Relaxed structures from a DFT study of an O vacancy near the interface of amorphous HfO2 on amorphous InGa3Zn2O8

They can include metastable forms and reference structures, such as a clean host or a free molecule. Learned potentials proposed many of the starting structures, and made any amorphous part.

A periodic cell (Ga30Hf40In10O159Zn20), relaxed in r2SCAN:
259
Lattice="11 0 0 0 11 0 0 0 25.96" pbc="T T T"
Ga 0.821 4.839 0.232
O 0.628 1.333 0.341
Ga 1.816 9.344 0.532
O 4.291 0.02 0.635
O 4.409 5.833 0.574
O 0.61 7.966 0.747
O 3.482 8.492 0.843
Zn 4.813 1.918 1.05
O 10.248 5.817 0.954
In 9.722 2.423 1.093
O 7.667 9.973 1.311
O 1.83 5.476 1.686
Zn 7.284 0.833 1.767
O 7.111 5.786 1.779
Zn 7.046 7.942 1.799
In 9.759 9.827 1.842
O 1.011 10.342 1.898
Ga 1.402 1.275 2.116
Ga 4.496 9.764 2.069
O 3.157 2.018 2.159
O 6.321 2.507 2.183
Ga 0.543 6.767 2.277
O 9.014 7.775 2.251
O 0.584 3.022 2.353
In 3.511 6.728 2.4
O 9.329 0.867 2.496
Ga 8.898 5.613 2.51
O 8.93 3.725 2.558
Zn 2.627 3.813 2.716
Zn 5.989 4.381 2.706
O 5.223 8.054 2.833
O 5.744 10.996 2.998
O 1.765 7.854 3.102
O 4.226 4.887 3.363
O 3.321 10.159 3.431
O 10.6 5.811 3.553
Zn 4.059 0.981 3.691
Ga 1.512 9.637 3.72
Zn 7.841 2.683 3.769
Ga 0.137 4.055 3.868
O 1.19 0.739 4.04
O 10.33 9.6 3.956
O 8.189 6.058 4.262
In 9.075 7.936 4.486
Ga 6.736 10.618 4.481
In 10.124 0.732 4.551
O 1.875 4.237 4.559
Ga 5.436 7.86 4.705
O 7.108 8.851 4.653
O 6.526 3.678 4.8
O 8.026 0.966 4.946
O 3.464 6.874 4.878
O 10.169 2.957 5.006
O 3.729 1.972 5.234
Ga 3.436 5.03 5.176
Ga 7.233 5.195 5.527
O 1.625 9.288 5.583
O 5.903 6.422 5.714
O 5.908 0.18 6.023
In 1.958 1.222 6.008
Zn 5.125 2.912 6.099
Ga 2.767 8.002 6.138
O 4.586 8.658 6.359
O 9.731 7.889 6.465
O 10.851 0.301 6.572
Zn 0.032 9.287 6.702
Ga 7.478 1.043 6.812
Ga 10.466 3.366 6.787
O 4.106 4.494 6.838
O 7.93 5.147 7.244
Ga 4.765 10.331 7.156
O 1.112 2.677 7.266
O 10.534 5.128 7.258
Zn 5.667 7.195 7.424
O 3.062 10.994 7.41
O 6.347 2.339 7.515
O 9.132 2.274 7.586
Ga 9.135 6.574 7.61
O 2.057 7.413 7.737
O 8.345 10.706 7.821
Ga 9.963 0.594 8.243
Zn 0.959 5.838 8.221
O 7.406 7.588 8.285
In 7.734 3.574 8.659
O 0.408 9.792 8.679
O 5.792 10.377 8.681
Ga 4.233 4.608 8.773
O 4.579 6.587 8.916
Ga 7.483 9.369 8.897
Ga 2.22 10.286 8.897
Zn 1.787 2.561 8.992
Zn 5.463 1.511 9.168
O 3.797 2.811 9.175
O 10.229 6.85 9.211
Ga 2.876 7.347 9.472
O 2.382 5.413 9.579
O 3.494 9.136 9.595
O 6.052 4.538 9.692
O 1.988 0.718 9.994
O 7.202 1.972 10.032
Ga 10.752 8.627 10.006
O 9.923 0.989 10.09
In 6.347 6.599 10.216
O 8.983 9.245 10.154
O 8.88 4.114 10.482
O 1.369 7.809 10.645
O 6.47 8.806 10.563
O 1.121 3.063 10.734
Ga 9.587 5.835 10.67
Ga 4.9 9.876 10.67
O 4.918 0.705 10.87
Ga 8.297 0.89 11.025
Zn 0.516 0.4 11.158
In 3.328 1.949 11.226
Ga 1.834 4.723 11.313
O 8.174 6.784 11.26
Zn 7.092 3.453 11.457
O 3.51 3.99 11.735
O 0.041 5.303 11.665
Ga 8.016 8.69 11.726
In 10.222 3.115 11.949
O 5.093 6.656 11.916
O 0.094 9.588 11.909
O 7.994 10.58 12.307
O 4.541 9.371 12.406
O 8.137 2.069 12.534
Ga 1.116 8.04 12.528
Ga 4.672 5.054 12.572
O 10.821 1.252 12.81
O 2.689 0.891 12.919
O 2.154 6.335 12.904
O 6.19 4.09 12.994
Zn 5.692 8.048 13.201
O 1.259 3.65 13.326
Zn 10.006 10.421 13.271
O 10.576 7.34 13.392
O 7.601 8.195 13.463
Zn 3.387 10.191 13.574
O 9.696 4.208 13.754
Hf 0.309 5.477 13.827
Hf 7.364 0.842 14.11
Hf 1.396 1.848 14.087
O 2.056 8.622 14.129
O 4.335 5.212 14.475
Zn 8.871 7.228 14.509
Hf 3.166 6.904 14.74
O 5.627 2.043 14.766
O 8.86 10.674 14.822
Hf 5.848 4.03 15.011
O 4.916 7.92 15
O 0.554 10.976 15.159
O 6.052 10.616 15.25
O 8.338 2.134 15.366
O 7.472 5.105 15.384
O 1.684 5.604 15.398
O 2.839 2.289 15.53
O 3.311 10.483 15.504
O 0.069 2.434 15.625
O 10.124 5.915 15.602
Hf 9.328 3.959 15.76
Hf 4.51 0.941 16.086
Hf 9.889 0.852 16.118
Hf 1.542 9.511 16.132
O 7.839 7.657 16.26
Hf 6.105 8.908 16.42
O 2.65 7.657 16.642
O 10.947 8.144 16.682
Hf 1.764 3.047 17.128
O 10.992 4.171 17.147
Hf 0.699 6.257 17.061
O 5.683 4.203 17.184
Hf 7.116 5.93 17.315
O 10.136 10.427 17.539
O 5.923 1.185 17.561
O 8.482 4.411 17.596
O 5.468 7.202 17.584
Hf 9.165 8.546 17.759
O 7.499 9.743 17.818
O 9.475 1.891 17.897
O 3.516 1.988 17.886
O 4.926 9.72 17.921
O 2.173 10.156 17.868
O 2.209 4.854 18.041
O 1.032 1.749 18.447
Hf 3.677 8.068 18.461
Hf 5.29 2.804 18.675
O 8.246 6.91 18.685
Hf 9.969 3.709 18.909
O 10.728 5.855 18.894
O 1.658 7.569 19.013
Hf 6.421 10.949 19.206
Hf 2.669 0.54 19.299
Hf 10.084 0.483 19.27
O 10.12 8.528 19.535
O 6.946 2.207 19.716
O 3.837 6.461 19.766
Hf 1.719 5.665 19.905
O 4.642 0.993 19.955
O 3.24 9.475 20.086
O 8.351 10.847 20.093
O 8.704 4.591 20.179
O 0.811 10.883 20.21
O 0.637 3.952 20.262
O 4.613 3.67 20.375
Hf 9.43 6.533 20.442
O 9.836 2.139 20.482
Hf 0.958 8.833 20.544
O 6.137 9.803 20.929
O 2.408 1.857 21.012
Hf 7.571 3.288 21.323
O 0.361 6.861 21.258
O 8.052 7.735 21.3
Hf 0.549 2.364 21.542
Hf 4.553 5.447 21.459
O 6.581 5.005 21.801
O 2.49 5.519 21.767
Hf 8.128 9.669 21.818
Hf 4.341 9.13 21.871
O 10.288 9.54 21.916
Hf 4.219 2.071 21.99
O 5.269 7.278 22.079
O 2.26 8.453 22.147
O 9.101 5.701 22.417
O 4.183 0.054 22.482
O 6.214 2.185 22.491
O 4.178 3.993 22.937
O 8.646 2.881 22.976
Hf 7.257 6.7 22.951
O 0.421 3.532 23.116
Hf 1.54 6.782 23.103
O 0.449 0.964 23.18
O 7.285 8.706 23.5
O 8.693 10.79 23.487
Hf 10.68 10.183 23.764
O 0.229 8.203 23.943
O 3.135 1.755 23.986
Hf 9.579 4.454 23.954
O 4.274 9.018 23.981
O 3.128 6.408 24.256
Hf 7.088 2.201 24.438
O 5.821 5.951 24.404
O 0.279 5.81 24.54
O 6.056 0.316 24.629
Hf 1.237 2.221 24.649
Hf 3.895 10.925 24.571
O 8.493 6.429 24.717
Hf 4.112 4.512 24.892
O 1.885 10.284 24.911
O 7.997 3.898 25.153
Hf 7.498 10.001 25.172
Hf 4.646 7.498 25.287
O 5.394 3.005 25.399
Hf 10.14 7.376 25.446
O 10.641 3.493 25.515
O 2.29 3.853 25.466
O 9.604 9.43 25.522
O 8.207 1.226 25.843
Zn 7.084 5.429 25.884
O 6.327 8.363 25.925

A periodic cell (Ga30Hf40In10O159Zn20), relaxed in r2SCAN:
259
Lattice="11 0 0 0 11 0 0 0 25.96" pbc="T T T"
Ga 0.822 4.835 0.234
O 0.629 1.331 0.341
Ga 1.816 9.341 0.533
O 4.29 0.02 0.635
O 4.41 5.829 0.574
O 0.615 7.961 0.744
O 3.484 8.491 0.842
O 10.249 5.814 0.952
Zn 4.812 1.917 1.052
In 9.721 2.423 1.093
O 7.665 9.972 1.309
O 1.831 5.475 1.686
Zn 7.284 0.833 1.767
O 7.111 5.788 1.778
Zn 7.046 7.941 1.8
In 9.757 9.828 1.842
O 1.01 10.341 1.897
Ga 1.401 1.275 2.117
Ga 4.496 9.765 2.07
O 3.156 2.018 2.16
O 6.321 2.507 2.183
O 9.016 7.775 2.249
Ga 0.544 6.767 2.276
O 0.583 3.022 2.352
In 3.51 6.729 2.401
O 9.326 0.868 2.496
Ga 8.897 5.615 2.51
O 8.93 3.727 2.557
Zn 2.627 3.812 2.717
Zn 5.988 4.382 2.707
O 5.222 8.055 2.833
O 5.742 10.998 2.998
O 1.764 7.856 3.1
O 4.223 4.889 3.364
O 3.319 10.159 3.432
O 10.599 5.811 3.551
Zn 4.055 0.981 3.695
Ga 1.509 9.639 3.72
Zn 7.84 2.687 3.771
Ga 0.134 4.055 3.867
O 1.188 0.742 4.039
O 10.327 9.603 3.955
O 8.188 6.062 4.26
In 9.072 7.94 4.486
Ga 6.733 10.622 4.482
In 10.121 0.735 4.552
O 1.872 4.238 4.559
Ga 5.432 7.866 4.707
O 7.105 8.855 4.652
O 6.521 3.685 4.796
O 8.023 0.97 4.948
O 3.462 6.878 4.878
O 10.164 2.963 5.008
O 3.725 1.976 5.235
Ga 3.431 5.034 5.176
Ga 7.229 5.201 5.524
O 1.62 9.29 5.583
O 5.903 6.431 5.718
O 5.903 0.183 6.023
In 1.952 1.234 6.011
Zn 5.12 2.92 6.098
Ga 2.762 8.004 6.137
O 4.58 8.662 6.359
O 9.73 7.893 6.463
O 10.847 0.308 6.574
Zn 0.027 9.294 6.703
Ga 7.472 1.044 6.815
Ga 10.455 3.375 6.789
O 4.103 4.503 6.837
O 7.925 5.153 7.24
Ga 4.756 10.336 7.156
O 1.102 2.687 7.268
O 10.524 5.134 7.271
O 3.052 0.001 7.411
Zn 5.667 7.203 7.429
O 6.341 2.343 7.511
O 9.125 2.279 7.589
Ga 9.127 6.582 7.61
O 2.045 7.418 7.733
O 8.342 10.71 7.828
Ga 9.959 0.6 8.247
Zn 0.949 5.844 8.232
O 7.412 7.596 8.284
In 7.724 3.582 8.658
O 0.388 9.808 8.686
O 5.79 10.381 8.676
Ga 4.228 4.619 8.775
O 4.573 6.599 8.918
Ga 7.474 9.375 8.903
Ga 2.207 10.3 8.9
Zn 1.772 2.586 8.996
Zn 5.453 1.519 9.16
O 3.785 2.821 9.165
O 10.212 6.87 9.216
Ga 2.869 7.357 9.464
O 2.373 5.428 9.587
O 3.481 9.146 9.59
O 6.043 4.552 9.683
O 1.964 0.732 9.995
O 7.183 1.991 10.037
Ga 10.732 8.637 10.008
O 9.898 1.004 10.098
In 6.348 6.603 10.223
O 8.972 9.287 10.189
O 8.869 4.138 10.472
O 6.451 8.793 10.549
O 1.353 7.82 10.634
O 1.113 3.084 10.742
Ga 9.574 5.856 10.68
Ga 4.893 9.875 10.668
O 4.891 0.703 10.845
Ga 8.267 0.883 11.025
Zn 0.484 0.406 11.15
In 3.319 1.957 11.213
Ga 1.835 4.742 11.334
O 8.171 6.816 11.274
Zn 7.104 3.452 11.46
O 3.523 3.997 11.713
O 0.025 5.314 11.674
Ga 7.986 8.74 11.747
In 10.204 3.111 11.931
O 5.106 6.649 11.929
O 0.115 9.602 11.933
O 7.745 10.622 12.27
O 4.513 9.351 12.395
O 8.207 2.084 12.517
Ga 1.136 8.037 12.515
Ga 4.686 5.043 12.568
O 10.877 1.28 12.819
O 2.733 0.922 12.941
O 2.156 6.336 12.885
O 6.2 4.076 12.995
Zn 5.689 8.055 13.201
O 1.312 3.699 13.324
O 10.592 7.365 13.409
O 7.597 8.22 13.478
Zn 10.294 10.402 13.468
Zn 3.394 10.203 13.573
O 9.731 4.184 13.765
Hf 0.301 5.493 13.829
Hf 7.374 0.798 14.062
Hf 1.437 1.911 14.07
O 2.073 8.614 14.123
O 4.335 5.199 14.469
Zn 8.881 7.258 14.509
Hf 3.175 6.897 14.73
O 5.642 2.027 14.753
O 8.879 10.666 14.774
Hf 5.845 4.01 15.011
O 4.921 7.912 15.002
O 0.525 10.9 15.112
O 6.065 10.605 15.248
O 8.362 2.122 15.349
O 7.474 5.081 15.386
O 1.682 5.62 15.391
O 2.873 2.31 15.538
O 3.31 10.49 15.503
O 0.127 2.38 15.649
O 10.115 5.918 15.601
Hf 9.316 3.954 15.758
Hf 4.527 0.937 16.081
Hf 9.879 0.852 16.111
Hf 1.563 9.487 16.136
O 7.842 7.647 16.261
Hf 6.108 8.9 16.421
O 2.664 7.656 16.64
O 10.953 8.138 16.688
Hf 1.769 3.031 17.137
O 10.99 4.16 17.129
Hf 0.694 6.245 17.059
O 5.683 4.19 17.185
Hf 7.118 5.92 17.315
O 10.117 10.425 17.532
O 5.927 1.177 17.562
O 8.482 4.404 17.601
O 5.473 7.19 17.587
Hf 9.166 8.537 17.763
O 7.497 9.73 17.821
O 9.479 1.89 17.888
O 3.516 1.974 17.895
O 4.924 9.709 17.917
O 2.16 10.164 17.866
O 2.204 4.847 18.036
O 1.029 1.745 18.467
Hf 3.687 8.052 18.464
Hf 5.291 2.795 18.679
O 8.246 6.9 18.686
Hf 9.975 3.704 18.906
O 10.729 5.843 18.892
O 1.664 7.561 19.01
Hf 6.427 10.943 19.209
Hf 2.674 0.533 19.306
Hf 10.093 0.481 19.264
O 10.123 8.518 19.534
O 6.948 2.198 19.716
O 3.841 6.445 19.764
Hf 1.722 5.658 19.906
O 4.648 0.984 19.959
O 3.245 9.466 20.082
O 8.359 10.841 20.09
O 8.709 4.582 20.179
O 0.812 10.873 20.213
O 0.641 3.946 20.263
O 4.615 3.661 20.378
Hf 9.431 6.525 20.444
O 9.837 2.134 20.478
Hf 0.961 8.824 20.543
O 6.142 9.797 20.929
O 2.41 1.849 21.016
Hf 7.575 3.28 21.323
O 0.364 6.852 21.256
O 8.055 7.729 21.299
Hf 0.55 2.357 21.541
Hf 4.557 5.439 21.462
O 6.585 4.998 21.8
O 2.493 5.513 21.767
Hf 8.135 9.664 21.817
Hf 4.344 9.124 21.872
O 10.292 9.531 21.917
Hf 4.222 2.065 21.994
O 5.272 7.272 22.076
O 2.264 8.446 22.145
O 9.104 5.697 22.416
O 4.185 0.048 22.483
O 6.217 2.179 22.491
O 4.181 3.987 22.939
O 8.649 2.876 22.976
Hf 7.26 6.696 22.951
O 0.422 3.526 23.114
Hf 1.542 6.776 23.104
O 0.451 0.959 23.179
O 7.288 8.701 23.498
O 8.696 10.785 23.485
Hf 10.684 10.178 23.764
O 0.233 8.197 23.942
O 3.137 1.75 23.986
Hf 9.582 4.45 23.953
O 4.276 9.012 23.98
O 3.131 6.404 24.256
Hf 7.089 2.197 24.439
O 5.822 5.948 24.404
O 0.281 5.805 24.539
O 6.056 0.311 24.629
Hf 1.238 2.217 24.649
Hf 3.896 10.92 24.572
O 8.496 6.425 24.715
Hf 4.114 4.508 24.894
O 1.885 10.279 24.911
O 7.998 3.895 25.152
Hf 7.5 9.998 25.171
Hf 4.648 7.495 25.288
O 5.394 3.001 25.399
Hf 10.142 7.372 25.445
O 10.642 3.49 25.514
O 2.291 3.849 25.466
O 9.606 9.426 25.52
O 8.208 1.223 25.842
Zn 7.086 5.426 25.884
O 6.33 8.359 25.923

A periodic cell (Ga30Hf40In10O159Zn20, charge +1, net moment 1 μB), relaxed in r2SCAN:
259
Lattice="11 0 0 0 11 0 0 0 25.96" pbc="T T T"
Ga 0.824 4.84 0.23
O 0.626 1.332 0.353
Ga 1.811 9.345 0.537
O 4.292 0.018 0.646
O 4.413 5.83 0.586
O 0.587 7.986 0.771
O 3.476 8.488 0.853
Zn 4.809 1.914 1.047
O 10.249 5.821 0.961
In 9.724 2.422 1.095
O 7.67 9.967 1.318
O 1.827 5.478 1.691
Zn 7.28 0.829 1.756
O 7.115 5.784 1.78
Zn 7.045 7.94 1.798
In 9.761 9.821 1.84
O 1.013 10.345 1.913
Ga 1.403 1.276 2.12
Ga 4.492 9.762 2.073
O 3.158 2.018 2.171
O 6.312 2.505 2.201
Ga 0.538 6.766 2.281
O 9.007 7.773 2.276
O 0.585 3.018 2.366
In 3.506 6.731 2.393
O 9.328 0.864 2.501
Ga 8.898 5.609 2.515
O 8.929 3.719 2.567
Zn 2.623 3.816 2.714
Zn 5.975 4.391 2.675
O 5.22 8.053 2.842
O 5.745 10.997 3.002
O 1.76 7.85 3.115
O 4.225 4.889 3.367
O 3.325 10.156 3.445
O 10.598 5.807 3.561
Zn 4.058 0.982 3.696
Ga 1.513 9.637 3.722
Zn 7.811 2.684 3.757
Ga 0.137 4.054 3.873
O 10.315 9.605 3.966
O 1.186 0.739 4.052
O 8.188 6.052 4.271
In 10.117 0.738 4.543
In 9.064 7.935 4.486
Ga 6.732 10.617 4.483
O 1.876 4.239 4.567
Ga 5.427 7.859 4.709
O 7.1 8.852 4.67
O 6.52 3.67 4.823
O 3.468 6.88 4.881
O 8.021 0.965 4.95
O 10.177 2.956 5.015
O 3.721 1.963 5.246
Ga 3.434 5.037 5.173
Ga 7.224 5.194 5.529
O 1.62 9.293 5.586
O 5.903 6.428 5.722
O 5.898 0.187 6.019
In 1.947 1.225 6.01
Zn 5.112 2.914 6.104
Ga 2.76 8.004 6.135
O 4.577 8.663 6.36
O 9.732 7.881 6.46
O 10.837 0.3 6.568
Zn 0.023 9.286 6.695
Ga 7.466 1.043 6.812
Ga 10.454 3.368 6.794
O 4.101 4.504 6.835
O 7.931 5.146 7.243
Ga 4.753 10.337 7.151
O 1.09 2.66 7.276
O 10.525 5.12 7.292
Zn 5.665 7.203 7.428
O 3.049 10.997 7.407
O 6.339 2.338 7.516
O 9.117 2.273 7.584
Ga 9.124 6.58 7.613
O 2.04 7.414 7.726
O 8.337 10.704 7.815
Ga 9.953 0.591 8.236
Zn 0.941 5.849 8.25
O 7.412 7.595 8.273
In 7.722 3.577 8.661
O 0.386 9.806 8.678
O 5.791 10.38 8.664
Ga 4.227 4.626 8.772
O 4.568 6.606 8.911
Ga 7.469 9.372 8.894
Ga 2.203 10.302 8.899
Zn 1.777 2.602 8.997
Zn 5.451 1.53 9.164
O 3.784 2.831 9.157
O 10.207 6.874 9.214
Ga 2.865 7.359 9.457
O 2.375 5.433 9.589
O 3.478 9.147 9.578
O 6.041 4.562 9.653
O 1.957 0.739 9.981
O 7.182 1.996 10.044
Ga 10.728 8.646 10.012
O 9.901 0.994 10.076
In 6.34 6.603 10.221
O 8.964 9.289 10.176
O 8.868 4.139 10.462
O 6.446 8.792 10.533
O 1.35 7.821 10.622
O 1.126 3.094 10.741
Ga 9.571 5.857 10.681
Ga 4.89 9.876 10.661
O 4.869 0.703 10.822
Ga 8.28 0.889 11.02
Zn 0.487 0.408 11.143
In 3.308 1.963 11.213
O 8.164 6.818 11.257
Ga 1.844 4.755 11.353
Zn 7.133 3.449 11.48
O 3.533 3.998 11.706
O 0.018 5.309 11.668
Ga 7.978 8.746 11.737
In 10.222 3.119 11.944
O 5.102 6.646 11.923
O 0.105 9.596 11.912
O 7.732 10.628 12.252
O 4.517 9.351 12.385
O 8.239 2.083 12.509
Ga 1.135 8.03 12.506
Ga 4.695 5.038 12.571
O 10.886 1.274 12.803
O 2.731 0.917 12.931
O 2.151 6.322 12.863
O 6.208 4.073 12.993
Zn 5.689 8.053 13.199
O 1.3 3.692 13.317
O 10.587 7.364 13.394
O 7.599 8.219 13.463
Zn 10.307 10.4 13.464
Zn 3.398 10.199 13.57
O 9.724 4.19 13.762
Hf 0.295 5.494 13.83
Hf 7.375 0.794 14.062
Hf 1.441 1.903 14.075
O 2.075 8.607 14.103
O 4.338 5.199 14.462
Zn 8.877 7.259 14.509
Hf 3.178 6.899 14.726
O 5.643 2.026 14.751
O 8.884 10.665 14.76
Hf 5.845 4.009 15.02
O 4.922 7.913 14.995
O 0.531 10.902 15.099
O 6.07 10.604 15.242
O 8.36 2.12 15.344
O 7.474 5.081 15.384
O 1.682 5.625 15.383
O 2.873 2.309 15.533
O 3.311 10.487 15.495
O 0.124 2.381 15.641
O 10.114 5.919 15.598
Hf 9.315 3.954 15.76
Hf 4.528 0.935 16.079
Hf 9.878 0.852 16.107
Hf 1.564 9.488 16.138
O 7.843 7.648 16.256
Hf 6.109 8.9 16.422
O 2.668 7.661 16.631
O 10.956 8.138 16.683
Hf 1.771 3.033 17.137
O 10.991 4.16 17.125
Hf 0.696 6.245 17.059
O 5.682 4.187 17.179
Hf 7.12 5.923 17.314
O 10.123 10.426 17.525
O 5.928 1.176 17.559
O 8.482 4.405 17.6
O 5.474 7.19 17.581
Hf 9.169 8.539 17.761
O 7.499 9.731 17.817
O 9.48 1.891 17.882
O 3.517 1.973 17.891
O 4.924 9.709 17.913
O 2.157 10.17 17.862
O 2.204 4.849 18.033
O 1.03 1.751 18.467
Hf 3.689 8.051 18.464
Hf 5.291 2.792 18.679
O 8.248 6.903 18.684
Hf 9.977 3.705 18.906
O 10.73 5.842 18.891
O 1.666 7.56 19.005
Hf 6.429 10.943 19.208
Hf 2.674 0.536 19.306
Hf 10.092 0.481 19.261
O 10.126 8.52 19.532
O 6.949 2.196 19.717
O 3.844 6.445 19.763
Hf 1.724 5.658 19.906
O 4.648 0.986 19.959
O 3.245 9.467 20.08
O 8.36 10.839 20.089
O 8.712 4.583 20.182
O 0.811 10.874 20.211
O 0.643 3.948 20.267
O 4.618 3.66 20.38
Hf 9.432 6.526 20.443
O 9.84 2.134 20.476
Hf 0.962 8.825 20.54
O 6.141 9.798 20.928
O 2.411 1.848 21.019
Hf 7.577 3.28 21.323
O 0.366 6.854 21.256
O 8.056 7.731 21.302
Hf 0.55 2.358 21.541
Hf 4.559 5.439 21.46
O 6.587 4.998 21.804
O 2.497 5.517 21.768
Hf 8.131 9.666 21.816
Hf 4.344 9.125 21.872
O 10.288 9.531 21.919
Hf 4.225 2.066 21.993
O 5.271 7.273 22.08
O 2.266 8.448 22.145
O 9.106 5.699 22.422
O 4.189 0.049 22.488
O 6.219 2.181 22.497
O 4.182 3.988 22.942
Hf 7.259 6.697 22.95
O 8.652 2.873 22.976
O 0.425 3.524 23.122
Hf 1.546 6.781 23.102
O 0.452 0.959 23.185
O 7.28 8.703 23.501
O 8.69 10.787 23.491
Hf 10.678 10.182 23.762
Hf 9.586 4.445 23.949
O 3.139 1.753 23.995
O 0.242 8.204 23.95
O 4.274 9.013 23.985
O 3.127 6.401 24.267
Hf 7.093 2.199 24.441
O 5.819 5.95 24.41
O 0.285 5.808 24.544
O 6.059 0.314 24.644
Hf 3.899 10.922 24.574
Hf 1.24 2.215 24.654
O 8.493 6.437 24.721
Hf 4.114 4.506 24.893
O 1.89 10.289 24.924
O 8 3.899 25.149
Hf 7.498 9.991 25.171
Hf 4.645 7.493 25.286
O 5.398 3.003 25.412
Hf 10.145 7.373 25.439
O 10.644 3.494 25.522
O 2.293 3.847 25.478
O 9.602 9.428 25.527
O 8.208 1.232 25.859
Zn 7.092 5.433 25.88
O 6.323 8.362 25.934
